Relaxed structures from a DFT study of interstitial H near the interface of nitrided SiO2 on the polar faces of 4H-SiC

They can include metastable forms and reference structures, such as a clean host or a free molecule. Learned potentials proposed many of the starting structures, and made any amorphous part.

A periodic cell (C83H4N13O62Si122, net moment 1 μB), relaxed in HSE06:
284
Lattice="11.0972 0 0 -0.4268 11.089 0 -0.4669 -0.38 26.8402" pbc="T T T"
C 7.988 0.701 0.553
C 2.03 2.062 0.723
C 3.288 7.291 0.696
C 0.204 7.945 0.686
C 10.13 2.939 0.813
C 6.338 6.516 0.757
N 5.008 1.379 0.937
C 1.215 5.061 0.875
N 8.372 8.784 0.897
N 5.406 9.565 0.879
N 10.542 10.97 0.909
N 7.097 3.609 0.987
N 4.197 4.287 0.984
N 9.247 5.823 1.023
N 2.45 10.249 0.952
Si 9.728 1.133 1.319
Si 5.029 7.852 1.291
Si 1.991 8.549 1.337
Si 10.043 9.286 1.302
Si 7.104 10.005 1.265
Si 1.576 0.324 1.367
Si 6.683 1.904 1.361
Si 3.762 2.592 1.371
Si 0.766 3.334 1.435
Si 8.776 4.136 1.448
Si 5.844 4.778 1.448
Si 2.948 5.516 1.434
Si 8.046 7.076 1.415
Si 4.14 10.758 1.372
Si -0.162 6.249 1.477
C 9.68 1.133 3.218
C 6.711 1.859 3.248
C 4.997 7.769 3.198
C 1.991 8.494 3.23
C 10.121 9.236 3.209
C 7.131 10.027 3.189
C 1.576 0.38 3.252
C 3.715 2.596 3.26
C 0.747 3.337 3.298
C 8.832 4.087 3.313
C 5.857 4.828 3.313
C 2.885 5.563 3.299
C -0.123 6.287 3.325
C 7.978 7.056 3.289
C 4.144 10.733 3.253
Si 8.838 10.485 3.85
Si 6.284 0.141 3.874
Si 3.289 0.876 3.883
Si 0.294 1.61 3.881
Si 8.407 2.352 3.898
Si 5.427 3.089 3.905
Si 2.455 3.829 3.918
Si 10.547 4.561 3.931
Si 7.557 5.328 3.932
Si 4.584 6.063 3.911
Si 1.59 6.78 3.905
Si 9.689 7.538 3.911
Si 6.699 8.297 3.865
Si 3.715 8.999 3.853
Si 0.715 9.736 3.864
C 3.726 8.989 5.748
C 6.289 0.14 5.764
C 3.294 0.889 5.766
C 0.289 1.617 5.762
C 8.411 2.351 5.791
C 5.432 3.093 5.795
C 2.447 3.834 5.803
C 10.548 4.57 5.81
C 7.557 5.324 5.811
C 4.581 6.06 5.799
C 1.585 6.779 5.784
C 9.687 7.536 5.799
C 6.697 8.281 5.775
C 0.71 9.731 5.751
C 8.836 10.479 5.758
Si 1.576 0.374 6.352
Si 9.69 1.109 6.394
Si 6.706 1.857 6.416
Si 3.727 2.601 6.41
Si 0.735 3.334 6.41
Si 8.833 4.083 6.41
Si 5.851 4.822 6.425
Si 2.874 5.564 6.416
Si -0.126 6.305 6.411
Si 7.979 7.05 6.422
Si 4.997 7.781 6.415
Si 2.009 8.512 6.378
Si 10.116 9.258 6.409
Si 7.128 9.999 6.405
Si 4.146 10.728 6.365
C 1.544 0.403 8.241
C 9.689 1.103 8.278
C 6.705 1.864 8.31
C 3.731 2.598 8.297
C 0.736 3.336 8.296
C 8.826 4.089 8.284
C 5.845 4.822 8.316
C 2.878 5.56 8.3
C -0.135 6.31 8.292
C 7.98 7.046 8.317
C 4.989 7.78 8.315
C 1.993 8.454 8.291
C 10.124 9.262 8.312
C 7.13 9.994 8.305
Si 2.446 10.229 8.281
C 4.203 10.744 8.275
Si -0.117 -0.103 8.944
Si 7.984 0.63 8.935
Si 4.999 1.368 8.945
Si 2.033 2.077 8.898
Si 10.092 2.837 8.867
Si 7.13 3.593 8.937
Si 1.162 5.096 8.892
Si 9.267 5.805 8.933
Si 6.27 6.548 8.948
Si 8.414 8.774 8.943
Si 4.141 4.324 8.952
Si 3.287 7.276 8.965
Si 0.291 8.02 8.959
Si 5.424 9.494 8.952
H 2.244 10.291 10.081
C 10.081 2.836 10.718
C 7.984 0.635 10.835
C 4.986 1.361 10.845
C 2.04 2.054 10.765
C 7.133 3.598 10.833
C 1.161 5.106 10.757
C 9.268 5.803 10.836
C 6.269 6.547 10.845
C 8.413 8.783 10.839
C -0.105 -0.094 10.857
C 4.141 4.326 10.864
C 3.271 7.276 10.877
C 0.279 8.02 10.873
C 5.404 9.488 10.858
Si 0.727 3.333 11.152
C 2.401 10.234 11.155
Si 9.703 1.147 11.442
Si 6.697 1.874 11.447
Si 8.861 4.065 11.439
Si 7.987 7.05 11.439
Si 3.699 2.598 11.474
Si 5.861 4.822 11.482
Si 2.839 5.538 11.499
Si -0.126 6.274 11.495
Si 4.98 7.753 11.504
Si 10.116 9.283 11.489
Si 7.117 10.003 11.461
Si 4.159 10.735 11.523
Si 1.552 0.428 11.61
Si 1.969 8.462 11.564
C 0.727 3.324 12.879
C 9.72 1.176 13.342
C 6.679 1.886 13.318
C 7.996 7.061 13.304
C 7.108 10.013 13.349
C 3.681 2.611 13.386
C 8.897 4.053 13.356
C 5.901 4.832 13.396
C 2.818 5.5 13.438
C -0.134 6.252 13.45
C 4.965 7.721 13.427
C 1.959 8.463 13.433
C 10.111 9.315 13.401
C 4.144 10.714 13.406
C 1.569 0.435 13.57
Si 0.34 1.855 13.931
Si 8.401 2.362 13.928
Si 2.202 3.737 13.893
Si -0.382 4.388 13.898
Si 7.66 5.334 13.924
Si 6.261 0.166 13.973
Si 3.332 0.895 14.045
Si 5.418 3.13 13.998
Si 9.674 7.583 13.966
Si 6.698 8.265 13.975
Si 3.683 8.976 13.965
Si 8.8 10.559 13.953
Si 4.548 5.96 14.061
Si 1.557 6.718 14.115
Si 0.709 9.74 14.108
C 0.718 3.323 15.195
O 7.954 5.455 15.537
H 6.715 8.261 15.455
O 8.395 2.201 15.568
O 3.485 8.924 15.586
O 8.554 10.749 15.587
N 6.313 0.425 15.71
O 3.648 0.984 15.663
O 4.546 5.676 15.7
N 9.505 7.773 15.678
N 5.38 3.113 15.759
N 0.732 9.415 15.847
N 1.621 6.777 15.889
Si 7.934 0.769 16.202
Si 5.07 1.48 16.31
H 0.699 3.306 16.282
Si 2.124 8.419 16.311
Si 8.983 6.319 16.437
Si 5.01 4.5 16.741
O 10.346 5.439 16.717
Si -0.625 8.765 16.718
Si 0.596 6.247 17.201
O 6.118 5.18 17.719
O 0.015 7.672 17.744
O 7.932 0.882 17.78
O 3.919 3.933 17.841
O 8.214 6.774 17.752
O 2.575 8.409 17.838
O 9.768 9.689 17.841
O 4.924 1.534 17.924
Si 6.873 6.351 18.531
O 1.147 5.648 18.625
O 5.957 7.675 18.703
O 0.281 0.654 18.828
Si 3.998 2.592 18.762
O 2.521 1.978 18.957
Si 10.012 10.477 19.226
Si 7.624 0.384 19.275
O 6.033 10.339 19.311
Si 2.462 8.85 19.37
O 2.065 10.415 19.383
Si 1.722 0.738 19.569
Si 5.534 8.843 19.742
O 9.002 -0.245 19.789
O 7.44 5.81 19.935
Si 0.677 6.373 20.039
O 3.945 8.782 19.991
O 7.405 1.724 20.143
O 10.138 6.209 20.132
O 1.428 7.832 20.104
O 4.609 2.803 20.232
O -0.378 9.827 20.569
Si 8.802 5.51 20.755
O 8.918 3.882 20.856
O 6.218 8.466 21.146
O 1.417 0.877 21.166
Si 7.911 2.703 21.34
O 1.185 5.656 21.403
Si 5.122 2.615 21.748
Si 0.209 10.694 21.832
O 6.542 3.382 21.897
O 5.434 1.077 22.17
O 8.565 6.112 22.225
O 7.616 10.416 22.166
O 8.638 1.835 22.5
Si 6.615 9.208 22.506
O 10.529 0.07 22.776
O 3.987 3.122 22.761
O 1.261 9.931 22.799
Si 8.972 0.333 23.007
Si 1.289 5.777 23.005
O 5.332 9.818 23.263
O 7.342 8.15 23.439
Si 5.288 0.24 23.547
O 1.835 4.369 23.541
Si 7.729 6.599 23.494
O 2.336 6.917 23.455
O 6.396 5.703 23.681
O -0.097 6.113 23.751
O 3.73 0.216 23.885
Si 3.185 3.664 24.041
Si 2.035 10.365 24.162
O 8.621 0.016 24.571
O 4.581 7.318 24.683
O 6.146 0.87 24.787
O 4.195 4.685 24.781
Si 5.29 5.866 24.834
O 8.638 6.533 24.808
Si 2.986 7.525 24.793
O 2.556 9.056 24.925
O 1.512 0.142 25.129
O 2.647 2.541 25.072
Si 10.122 6.047 25.107
O -0.049 2.17 25.225
O 8.277 2.363 25.362
Si 7.606 0.865 25.521
O 9.976 4.47 25.482
Si 1.427 1.66 25.689
Si 9.736 2.912 25.838
O 2.54 6.716 26.133
O -0.299 7.139 26.135
O 6.108 5.874 26.218
H 0.787 4.688 26.626

A periodic cell (C83H4N13O62Si122, net moment 1 μB), relaxed in HSE06:
284
Lattice="11.0972 0 0 -0.4268 11.089 0 -0.4669 -0.38 26.8402" pbc="T T T"
C 7.989 0.7 0.56
C 2.03 2.061 0.731
C 3.287 7.291 0.705
C 0.203 7.944 0.694
C 10.129 2.938 0.82
C 6.335 6.517 0.765
N 5.006 1.377 0.948
C 1.213 5.058 0.884
N 8.373 8.785 0.909
N 5.405 9.565 0.891
N 10.543 10.969 0.919
N 7.095 3.607 0.993
N 4.194 4.283 0.995
N 9.247 5.822 1.029
N 2.449 10.248 0.963
Si 9.73 1.132 1.328
Si 5.025 7.853 1.304
Si 1.99 8.549 1.348
Si 10.045 9.286 1.314
Si 7.103 10.006 1.274
Si 1.577 0.323 1.377
Si 6.682 1.901 1.37
Si 3.76 2.588 1.384
Si 0.765 3.331 1.444
Si 2.945 5.515 1.442
Si 8.045 7.075 1.421
Si 4.139 10.757 1.384
Si 8.775 4.135 1.453
Si 5.842 4.777 1.454
Si -0.162 6.248 1.485
C 9.683 1.132 3.229
C 4.992 7.772 3.214
C 1.99 8.496 3.242
C 10.124 9.237 3.223
C 7.128 10.029 3.199
C 1.577 0.379 3.263
C 6.71 1.855 3.257
C 3.712 2.591 3.275
C 0.746 3.333 3.308
C 8.83 4.087 3.317
C 5.856 4.827 3.317
C 2.881 5.563 3.307
C -0.122 6.287 3.333
C 7.977 7.056 3.293
C 4.141 10.733 3.267
Si 6.277 0.14 3.89
Si 3.285 0.87 3.903
Si 0.299 1.604 3.897
Si 8.406 2.351 3.903
Si 5.426 3.088 3.911
Si 2.453 3.829 3.925
Si 10.546 4.56 3.935
Si 7.556 5.328 3.935
Si 4.582 6.061 3.916
Si 1.589 6.785 3.918
Si 9.688 7.537 3.917
Si 6.698 8.298 3.871
Si 3.708 9.005 3.875
Si 0.72 9.738 3.883
Si 8.837 10.486 3.858
C 6.277 0.137 5.787
C 3.287 0.874 5.793
C 0.299 1.606 5.787
C 8.411 2.35 5.793
C 5.431 3.092 5.798
C 2.447 3.834 5.806
C 10.548 4.567 5.812
C 7.556 5.324 5.813
C 4.579 6.06 5.799
C 1.586 6.788 5.804
C 9.687 7.537 5.801
C 6.696 8.283 5.775
C 3.709 9.003 5.779
C 0.723 9.737 5.777
C 8.834 10.479 5.762
Si 1.58 0.369 6.404
Si 9.689 1.108 6.399
Si 6.706 1.858 6.422
Si 3.726 2.6 6.417
Si 0.735 3.334 6.415
Si 8.832 4.083 6.412
Si 5.85 4.822 6.427
Si 2.875 5.563 6.421
Si -0.129 6.303 6.415
Si 7.977 7.05 6.424
Si 4.996 7.781 6.414
Si 2.002 8.511 6.418
Si 10.116 9.258 6.416
Si 7.127 9.998 6.412
Si 4.14 10.732 6.41
C 1.584 0.363 8.283
C 9.688 1.103 8.277
C 6.707 1.863 8.311
C 3.731 2.606 8.295
C 0.736 3.337 8.295
C 8.826 4.089 8.283
C 5.847 4.819 8.315
C 2.878 5.565 8.299
C -0.135 6.307 8.291
C 7.982 7.045 8.316
C 5.005 7.766 8.297
C 1.984 8.506 8.306
C 10.114 9.261 8.309
C 7.124 9.994 8.305
C 4.142 10.743 8.298
Si -0.116 -0.105 8.936
Si 7.984 0.628 8.935
Si 4.997 1.371 8.938
Si 2.034 2.076 8.888
Si 10.091 2.837 8.866
Si 7.13 3.592 8.937
Si 1.165 5.098 8.891
Si 9.267 5.804 8.934
Si 6.274 6.543 8.944
Si 8.408 8.774 8.941
Si 5.407 9.492 8.944
Si 4.141 4.33 8.95
Si 3.289 7.294 8.955
Si 0.284 8.021 8.951
Si 2.438 10.225 8.953
H 3.704 8.995 9.775
C 2.044 2.068 10.749
C 10.083 2.836 10.714
C -0.112 -0.095 10.841
C 7.986 0.635 10.832
C 4.991 1.369 10.835
C 7.137 3.598 10.831
C 1.163 5.109 10.752
C 9.27 5.802 10.835
C 6.274 6.544 10.841
C 8.413 8.781 10.835
C 4.145 4.329 10.859
C 3.276 7.265 10.878
C 0.275 8.018 10.861
C 5.417 9.486 10.86
C 2.416 10.234 10.88
Si 0.73 3.336 11.142
Si 9.707 1.146 11.436
Si 6.698 1.875 11.441
Si 8.864 4.065 11.437
Si 7.99 7.049 11.436
Si 1.581 0.403 11.51
Si 3.702 2.601 11.463
Si 5.864 4.822 11.48
Si 2.84 5.532 11.498
Si -0.123 6.277 11.49
Si 4.989 7.746 11.508
Si 1.975 8.494 11.5
Si 10.116 9.283 11.477
Si 7.126 10.004 11.459
Si 4.139 10.735 11.475
C 0.731 3.33 12.867
C 9.724 1.173 13.334
C 6.681 1.887 13.31
C 7.997 7.061 13.3
C 7.108 10.012 13.344
C 3.684 2.614 13.373
C 8.901 4.052 13.354
C 5.904 4.833 13.395
C 2.821 5.5 13.434
C -0.131 6.253 13.443
C 4.967 7.721 13.424
C 1.962 8.484 13.381
C 10.109 9.315 13.387
C 4.134 10.715 13.361
C 1.587 0.42 13.498
Si 6.254 0.165 13.948
Si 0.353 1.843 13.892
Si 8.404 2.36 13.923
Si 2.206 3.735 13.886
Si -0.376 4.383 13.894
Si 7.664 5.334 13.922
Si 3.68 8.983 13.934
Si 8.801 10.558 13.946
Si 3.331 0.893 14.01
Si 5.419 3.13 13.991
Si 9.676 7.585 13.957
Si 6.7 8.266 13.972
Si 4.55 5.96 14.06
Si 1.562 6.731 14.088
Si 0.714 9.745 14.073
C 0.728 3.301 15.181
O 7.96 5.458 15.534
H 6.717 8.262 15.452
O 3.639 0.976 15.632
O 8.388 2.195 15.561
O 3.48 8.941 15.556
O 8.548 10.746 15.58
N 6.299 0.418 15.689
O 4.548 5.674 15.699
N 9.506 7.78 15.67
N 5.373 3.108 15.752
N 0.732 9.429 15.818
N 1.627 6.797 15.865
Si 7.92 0.762 16.19
Si 5.056 1.472 16.292
H 0.711 3.274 16.268
Si 2.125 8.438 16.29
Si 8.99 6.324 16.43
Si 5.013 4.497 16.736
O 10.359 5.448 16.701
Si -0.621 8.778 16.699
Si 0.607 6.261 17.182
O 6.124 5.178 17.712
O 8.223 6.771 17.75
O 0.026 7.687 17.724
O 7.912 0.877 17.768
O 3.926 3.933 17.842
O 2.579 8.429 17.818
O 9.778 9.698 17.831
O 4.906 1.522 17.907
Si 6.879 6.349 18.525
O 1.152 5.661 18.61
O 5.964 7.674 18.698
O 0.278 0.662 18.829
Si 3.995 2.586 18.754
O 2.513 1.985 18.951
Si 10.012 10.48 19.219
Si 7.619 0.382 19.266
O 6.028 10.338 19.309
Si 2.462 8.856 19.353
O 2.064 10.421 19.375
Si 1.72 0.744 19.565
Si 5.533 8.841 19.737
O 8.998 -0.247 19.776
O 7.443 5.81 19.931
Si 0.679 6.379 20.029
O 3.943 8.778 19.978
O 7.405 1.723 20.136
O 10.141 6.207 20.127
O 1.426 7.839 20.087
O 4.608 2.785 20.226
O -0.38 9.834 20.567
Si 8.804 5.508 20.752
O 8.918 3.88 20.852
O 6.212 8.467 21.144
O 1.421 0.88 21.164
Si 7.907 2.703 21.334
O 1.188 5.668 21.398
Si 5.119 2.612 21.744
Si 0.208 10.7 21.83
O 6.537 3.384 21.886
O 5.436 1.078 22.176
O 8.566 6.107 22.224
O 7.622 10.411 22.163
O 8.626 1.836 22.5
Si 6.616 9.207 22.504
O 10.528 0.083 22.772
O 3.984 3.123 22.756
O 1.257 9.937 22.802
Si 8.969 0.335 23.005
Si 1.288 5.78 23.002
O 5.337 9.82 23.266
O 7.343 8.147 23.434
O 1.834 4.369 23.535
Si 7.731 6.596 23.494
O 2.334 6.918 23.46
Si 5.29 0.239 23.551
O 6.397 5.701 23.687
O -0.097 6.113 23.753
O 3.732 0.213 23.888
Si 3.183 3.665 24.038
Si 2.034 10.366 24.164
O 8.62 0.017 24.57
O 4.579 7.319 24.684
O 6.145 0.869 24.795
O 4.193 4.686 24.779
Si 5.288 5.867 24.837
O 8.639 6.533 24.808
Si 2.985 7.526 24.798
O 2.55 9.056 24.928
O 1.513 0.144 25.134
O 2.646 2.544 25.073
Si 10.124 6.048 25.11
O -0.048 2.171 25.232
O 8.279 2.363 25.368
Si 7.606 0.865 25.525
O 9.976 4.471 25.488
Si 1.429 1.661 25.694
Si 9.737 2.913 25.844
O 2.542 6.719 26.141
O -0.299 7.139 26.142
O 6.101 5.878 26.225
H 0.785 4.683 26.635

A periodic cell (C83H4N13O62Si122, charge -1), relaxed in HSE06:
284
Lattice="11.0972 0 0 -0.4268 11.089 0 -0.4669 -0.38 26.8402" pbc="T T T"
C 7.991 0.7 0.558
C 2.033 2.061 0.728
C 3.29 7.292 0.706
C 0.206 7.944 0.694
C 10.132 2.939 0.818
C 6.337 6.518 0.766
N 5.008 1.377 0.945
C 1.216 5.059 0.882
N 8.376 8.785 0.908
N 5.407 9.565 0.889
N 10.546 10.969 0.916
N 7.097 3.609 0.99
N 4.196 4.284 0.993
N 9.249 5.824 1.026
N 2.452 10.248 0.96
Si 9.732 1.132 1.329
Si 5.028 7.854 1.31
Si 10.048 9.286 1.317
Si 7.105 10.005 1.278
Si 1.58 0.323 1.38
Si 6.683 1.903 1.371
Si 3.763 2.589 1.387
Si 0.768 3.332 1.445
Si 2.947 5.516 1.446
Si 8.047 7.076 1.425
Si 1.994 8.549 1.352
Si 4.141 10.757 1.387
Si 8.777 4.137 1.454
Si 5.844 4.777 1.458
Si -0.16 6.249 1.487
C 9.685 1.133 3.225
C 4.995 7.773 3.215
C 1.993 8.496 3.241
C 10.128 9.237 3.222
C 7.131 10.029 3.198
C 1.58 0.378 3.262
C 6.712 1.856 3.254
C 3.715 2.591 3.274
C 0.749 3.333 3.305
C 8.832 4.088 3.313
C 5.857 4.829 3.317
C 2.884 5.564 3.308
C -0.119 6.287 3.332
C 7.979 7.057 3.293
C 4.144 10.733 3.266
Si 6.28 0.14 3.893
Si 3.289 0.869 3.908
Si 0.302 1.604 3.899
Si 8.408 2.353 3.903
Si 5.428 3.089 3.915
Si 2.456 3.829 3.929
Si 10.549 4.559 3.937
Si 7.558 5.329 3.939
Si 4.584 6.063 3.924
Si 1.592 6.786 3.924
Si 9.69 7.538 3.921
Si 6.7 8.298 3.878
Si 3.711 9.005 3.881
Si 0.724 9.738 3.888
Si 8.84 10.486 3.86
C 6.281 0.138 5.785
C 3.292 0.872 5.793
C 0.302 1.606 5.782
C 8.411 2.352 5.786
C 5.433 3.093 5.797
C 2.449 3.834 5.806
C 10.55 4.566 5.808
C 7.558 5.325 5.812
C 4.581 6.063 5.803
C 1.589 6.789 5.805
C 9.689 7.536 5.799
C 6.696 8.283 5.779
C 3.713 9.003 5.779
C 0.729 9.734 5.777
C 8.838 10.479 5.758
Si 1.583 0.368 6.408
Si 9.689 1.111 6.397
Si 6.708 1.86 6.425
Si 3.728 2.598 6.424
Si 0.738 3.332 6.42
Si 8.834 4.084 6.415
Si 5.852 4.824 6.434
Si 2.877 5.563 6.428
Si -0.127 6.301 6.418
Si 7.98 7.051 6.431
Si 4.995 7.784 6.431
Si 2.009 8.512 6.433
Si 10.12 9.257 6.421
Si 7.132 9.998 6.417
Si 4.147 10.729 6.417
C 1.586 0.361 8.276
C 9.686 1.109 8.262
C 6.707 1.864 8.307
C 3.732 2.602 8.294
C 0.738 3.332 8.293
C 8.827 4.09 8.28
C 5.847 4.822 8.315
C 2.879 5.562 8.299
C -0.132 6.305 8.283
C 7.982 7.047 8.316
C 4.993 7.778 8.315
C 2.008 8.511 8.318
C 10.122 9.26 8.303
C 7.132 9.995 8.303
C 4.15 10.728 8.298
Si -0.122 -0.099 8.932
Si 7.988 0.631 8.937
Si 4.998 1.365 8.943
Si 2.035 2.068 8.908
Si 10.093 2.838 8.868
Si 7.131 3.594 8.94
Si 1.164 5.092 8.896
Si 9.27 5.806 8.937
Si 4.142 4.325 8.958
Si 6.273 6.549 8.953
Si 3.286 7.282 8.974
Si 0.294 8.018 8.955
Si 8.42 8.775 8.957
Si 5.425 9.496 8.952
Si 2.443 10.237 8.951
C 10.081 2.842 10.713
C -0.146 -0.067 10.802
C 7.981 0.639 10.829
C 4.995 1.369 10.833
C 2.038 2.037 10.758
C 7.138 3.6 10.829
C 1.166 5.097 10.752
C 9.27 5.802 10.833
C 6.276 6.546 10.842
C 0.275 7.989 10.838
C 8.435 8.785 10.84
C 5.426 9.484 10.847
C 2.474 10.232 10.825
C 4.144 4.324 10.86
C 3.271 7.277 10.87
Si 0.741 3.314 11.144
Si 9.703 1.15 11.43
Si 6.696 1.875 11.438
Si 8.866 4.068 11.435
Si 7.997 7.06 11.435
Si 1.565 0.291 11.547
Si 3.687 2.587 11.46
Si 5.862 4.823 11.477
Si 2.843 5.547 11.489
Si -0.118 6.273 11.483
Si 4.978 7.753 11.492
Si 1.949 8.539 11.512
Si 10.184 9.307 11.507
Si 7.133 9.996 11.452
Si 4.148 10.726 11.456
H 0.736 9.806 12.16
C 0.731 3.33 12.867
C 9.723 1.173 13.333
C 6.681 1.887 13.307
C 7.995 7.054 13.3
C 7.1 10.014 13.338
C 3.689 2.612 13.371
C 8.902 4.053 13.35
C 5.905 4.831 13.392
C 2.827 5.492 13.428
C -0.129 6.255 13.441
C 4.974 7.719 13.415
C 1.995 8.444 13.403
C 10.063 9.304 13.418
C 4.128 10.711 13.352
C 1.591 0.455 13.54
Si 6.247 0.162 13.937
Si 0.358 1.848 13.9
Si 8.407 2.36 13.915
Si 2.208 3.733 13.879
Si -0.373 4.389 13.888
Si 7.664 5.331 13.918
Si 3.688 8.974 13.938
Si 8.792 10.554 13.947
Si 3.326 0.894 14.012
Si 5.417 3.129 13.981
Si 4.551 5.961 14.047
Si 9.668 7.582 13.96
Si 6.701 8.265 13.961
Si 0.714 9.738 13.992
Si 1.573 6.721 14.086
C 0.724 3.319 15.18
H 6.718 8.262 15.443
O 7.962 5.447 15.536
O 3.645 0.978 15.637
O 8.383 2.204 15.558
O 3.501 8.943 15.566
O 8.539 10.75 15.583
N 6.298 0.42 15.684
N 5.375 3.11 15.748
O 4.556 5.679 15.694
N 9.509 7.76 15.678
N 0.735 9.416 15.793
N 1.636 6.784 15.869
Si 7.916 0.769 16.178
Si 5.059 1.474 16.284
H 0.707 3.301 16.268
Si 2.123 8.444 16.265
Si 8.997 6.31 16.43
Si 5.013 4.497 16.724
O 10.363 5.434 16.718
Si -0.601 8.769 16.68
Si 0.613 6.258 17.176
O 6.119 5.17 17.717
O 0.026 7.678 17.727
O 7.909 0.887 17.761
O 3.924 3.935 17.837
O 8.229 6.751 17.756
O 2.568 8.441 17.805
O 9.791 9.691 17.819
O 4.912 1.525 17.906
Si 6.88 6.34 18.519
O 1.157 5.658 18.613
Si 4 2.589 18.744
O 5.97 7.67 18.695
O 0.28 0.663 18.827
O 2.518 1.99 18.959
Si 10.017 10.474 19.201
Si 7.623 0.38 19.252
Si 2.46 8.859 19.336
O 6.031 10.336 19.304
O 2.07 10.426 19.388
Si 1.721 0.746 19.562
Si 5.532 8.839 19.724
O 9.001 -0.254 19.762
O 7.436 5.807 19.936
Si 0.679 6.386 20.017
O 3.944 8.776 19.964
O 7.412 1.714 20.137
O 10.14 6.211 20.127
O 1.43 7.844 20.086
O 4.614 2.789 20.221
O -0.381 9.832 20.56
Si 8.804 5.507 20.744
O 8.923 3.878 20.846
O 6.204 8.468 21.139
O 1.413 0.885 21.163
Si 7.915 2.698 21.326
O 1.184 5.677 21.394
Si 5.126 2.61 21.735
Si 0.207 10.698 21.82
O 6.545 3.379 21.884
O 5.442 1.075 22.169
O 8.57 6.098 22.222
O 7.62 10.412 22.157
O 8.638 1.834 22.494
Si 6.615 9.206 22.494
O 10.528 0.068 22.772
O 3.996 3.118 22.756
O 1.26 9.938 22.794
Si 8.971 0.332 23
Si 1.29 5.782 22.995
O 5.341 9.82 23.267
O 7.346 8.145 23.422
Si 5.294 0.241 23.546
O 1.843 4.37 23.519
Si 7.735 6.595 23.488
O 2.334 6.919 23.46
O 6.401 5.701 23.687
O -0.092 6.108 23.755
O 3.734 0.216 23.879
Si 3.188 3.665 24.03
Si 2.036 10.369 24.155
O 8.617 0.015 24.564
O 4.581 7.32 24.674
O 6.147 0.871 24.79
O 4.194 4.689 24.773
Si 5.29 5.87 24.835
O 8.644 6.538 24.803
Si 2.987 7.529 24.795
O 2.555 9.06 24.92
O 1.517 0.148 25.126
O 2.646 2.548 25.066
Si 10.126 6.048 25.111
O -0.045 2.172 25.23
O 8.283 2.36 25.364
Si 7.608 0.863 25.525
O 9.974 4.47 25.484
Si 1.432 1.663 25.693
Si 9.739 2.912 25.845
O 2.549 6.724 26.14
O -0.297 7.139 26.14
O 6.098 5.883 26.223
H 0.789 4.685 26.633
